Relaxed structures from a DFT study of Sn on Si's site next to interstitial H in Si (Fd-3m)

They can include metastable forms, forms that only their symmetry keeps from distorting, and reference structures, such as a clean host or a free molecule. Many lattices were held, and may come from another functional. Learned potentials proposed many of the starting structures, and made any amorphous part.

A supercell with the defect (1 H, 215 Si and 1 Sn atoms, charge -1), relaxed in r2SCAN:
217
Lattice="16.3327 0 0 0 0 16.3327 0 -16.3327 0" pbc="T T T"
Si 6.054 -15.591 0.619
Si 8.909 -2.113 0.619
Si 0.682 -15.653 0.681
Si 11.563 -15.657 0.685
Si 3.384 -12.908 0.678
Si 8.842 -12.936 0.685
Si 14.289 -12.931 0.681
Si 0.673 -10.203 0.679
Si 6.123 -10.208 0.68
Si 11.568 -10.21 0.681
Si 3.397 -7.488 0.679
Si 8.846 -7.485 0.681
Si 14.296 -7.493 0.679
Si 0.679 -4.769 0.679
Si 6.132 -4.771 0.66
Si 11.591 -4.783 0.678
Si 3.395 -2.035 0.66
Si 14.292 -2.043 0.68
Si 4.741 -14.262 2.027
Si 15.652 -14.291 2.041
Si 2.029 -11.557 2.042
Si 7.485 -11.567 2.042
Si 12.937 -11.563 2.043
Si 15.646 -8.853 2.042
Si 4.763 -8.846 2.039
Si 10.209 -8.847 2.041
Si 2.022 -6.145 2.043
Si 7.485 -6.124 2.043
Si 12.943 -6.137 2.042
Si 4.702 -3.464 1.981
Si 10.238 -3.426 2.027
Si 15.653 -3.403 2.039
Si 2.043 -0.682 2.043
Si 12.932 -0.681 2.042
Si 10.22 -14.279 2.052
Sn 7.349 -0.818 2.178
Si 14.292 -15.651 3.404
Si 3.395 -15.632 3.396
Si 0.674 -12.925 3.405
Si 6.126 -12.933 3.401
Si 11.58 -12.919 3.401
Si 3.401 -10.206 3.403
Si 8.848 -10.208 3.404
Si 14.292 -10.208 3.404
Si 0.668 -7.498 3.4
Si 6.123 -7.489 3.405
Si 11.575 -7.493 3.405
Si 3.376 -4.79 3.393
Si 8.868 -4.771 3.396
Si 14.294 -4.765 3.403
Si 0.678 -2.044 3.405
Si 11.567 -2.041 3.402
Si 8.908 -15.591 3.474
Si 5.792 -2.374 3.735
H 4.857 -3.31 4.671
Si 2.034 -14.285 4.762
Si 7.501 -14.262 4.787
Si 12.935 -14.286 4.765
Si 4.766 -11.569 4.762
Si 10.213 -11.565 4.765
Si 15.651 -11.564 4.765
Si 2.041 -8.844 4.764
Si 7.489 -8.846 4.765
Si 12.935 -8.849 4.765
Si 4.768 -6.121 4.76
Si 10.214 -6.132 4.762
Si 15.655 -6.125 4.764
Si 7.547 -3.464 4.825
Si 2.045 -3.399 4.76
Si 12.931 -3.401 4.762
Si 10.237 -0.666 4.787
Si 15.653 -0.678 4.764
Si 4.702 -0.62 4.825
Si 0.679 -15.651 6.13
Si 11.591 -15.65 6.143
Si 6.131 -15.632 6.132
Si 3.403 -12.931 6.124
Si 8.849 -12.908 6.143
Si 14.293 -12.927 6.127
Si 0.682 -10.207 6.125
Si 6.125 -10.206 6.126
Si 11.573 -10.207 6.127
Si 3.408 -7.484 6.12
Si 8.848 -7.488 6.13
Si 14.293 -7.484 6.125
Si 0.683 -4.759 6.12
Si 11.568 -4.763 6.124
Si 8.868 -2.035 6.132
Si 14.293 -2.042 6.126
Si 6.135 -4.79 6.151
Si 3.377 -2.032 6.151
Si 4.766 -14.285 7.493
Si 10.211 -14.289 7.488
Si 15.652 -14.289 7.486
Si 2.043 -11.568 7.485
Si 7.486 -11.557 7.498
Si 12.931 -11.568 7.487
Si 4.764 -8.844 7.486
Si 10.21 -8.848 7.486
Si 15.655 -8.844 7.485
Si 2.048 -6.119 7.48
Si 7.485 -6.145 7.506
Si 12.931 -6.124 7.485
Si 4.768 -3.399 7.483
Si 10.214 -3.401 7.493
Si 15.655 -3.403 7.486
Si 2.022 -0.682 7.505
Si 7.485 -0.682 7.485
Si 12.943 -0.681 7.498
Si 3.397 -15.651 8.849
Si 8.846 -15.653 8.846
Si 0.681 -12.93 8.847
Si 3.403 -10.207 8.845
Si 14.293 -10.207 8.847
Si 0.685 -7.481 8.842
Si 11.57 -7.486 8.847
Si 3.408 -4.759 8.845
Si 8.848 -4.769 8.849
Si 14.293 -4.764 8.845
Si 14.296 -15.651 8.854
Si 6.123 -12.925 8.854
Si 11.57 -12.929 8.85
Si 8.848 -10.203 8.854
Si 6.127 -7.498 8.859
Si 0.668 -2.04 8.859
Si 6.123 -2.044 8.85
Si 11.575 -2.044 8.854
Si 2.042 -14.289 10.209
Si 7.487 -14.291 10.208
Si 12.93 -14.291 10.21
Si 4.762 -11.564 10.209
Si 10.209 -11.57 10.21
Si 15.653 -11.568 10.208
Si 7.485 -8.853 10.214
Si 2.042 -8.844 10.205
Si 12.931 -8.847 10.208
Si 4.764 -6.125 10.205
Si 10.21 -6.125 10.209
Si 15.655 -6.124 10.205
Si 2.041 -3.403 10.205
Si 7.489 -3.404 10.207
Si 12.935 -3.404 10.21
Si 4.763 -0.678 10.207
Si 10.209 -0.68 10.208
Si 15.646 -0.681 10.214
Si 0.673 -15.651 11.564
Si 6.123 -15.651 11.569
Si 11.568 -15.653 11.571
Si 3.401 -12.927 11.568
Si 8.846 -12.931 11.571
Si 14.29 -12.93 11.57
Si 0.681 -10.207 11.568
Si 6.124 -10.208 11.569
Si 11.57 -10.209 11.57
Si 3.403 -7.484 11.568
Si 8.848 -7.493 11.564
Si 14.293 -7.486 11.568
Si 0.682 -4.764 11.568
Si 6.125 -4.765 11.567
Si 11.573 -4.766 11.568
Si 3.401 -2.042 11.567
Si 8.848 -2.043 11.569
Si 14.292 -2.043 11.569
Si 4.763 -14.286 12.926
Si 10.204 -14.295 12.935
Si 15.65 -14.291 12.931
Si 2.041 -11.568 12.929
Si 7.484 -11.563 12.923
Si 12.929 -11.571 12.932
Si 4.762 -8.849 12.925
Si 10.209 -8.849 12.931
Si 15.653 -8.847 12.929
Si 2.043 -6.124 12.93
Si 7.486 -6.137 12.918
Si 12.931 -6.126 12.929
Si 4.766 -3.401 12.93
Si 10.213 -3.404 12.926
Si 15.651 -3.404 12.925
Si 2.029 -0.681 12.918
Si 7.485 -0.681 12.928
Si 12.937 -0.682 12.923
Si 3.384 -15.65 14.269
Si 8.842 -15.657 14.297
Si 14.289 -15.653 14.292
Si 0.678 -12.929 14.29
Si 6.126 -12.919 14.28
Si 11.566 -12.933 14.294
Si 3.401 -10.207 14.288
Si 8.846 -10.21 14.292
Si 14.29 -10.209 14.291
Si 0.681 -7.486 14.291
Si 6.123 -7.493 14.286
Si 11.57 -7.489 14.29
Si 3.403 -4.763 14.292
Si 8.849 -4.783 14.269
Si 14.293 -4.766 14.288
Si 0.674 -2.044 14.286
Si 6.126 -2.041 14.294
Si 11.58 -2.04 14.28
Si 2.04 -14.289 15.649
Si 7.476 -14.279 15.64
Si 4.763 -11.565 15.647
Si 2.042 -8.848 15.65
Si 4.766 -6.132 15.646
Si 10.211 -6.127 15.65
Si 15.652 -6.125 15.65
Si 2.034 -3.401 15.646
Si 7.501 -3.426 15.623
Si 12.935 -3.404 15.647
Si 4.741 -0.666 15.623
Si 10.221 -0.691 15.639
Si 12.926 -14.295 15.656
Si 10.204 -11.574 15.656
Si 15.65 -11.57 15.652
Si 7.487 -8.847 15.652
Si 12.93 -8.849 15.652
Si 15.652 -0.68 15.652
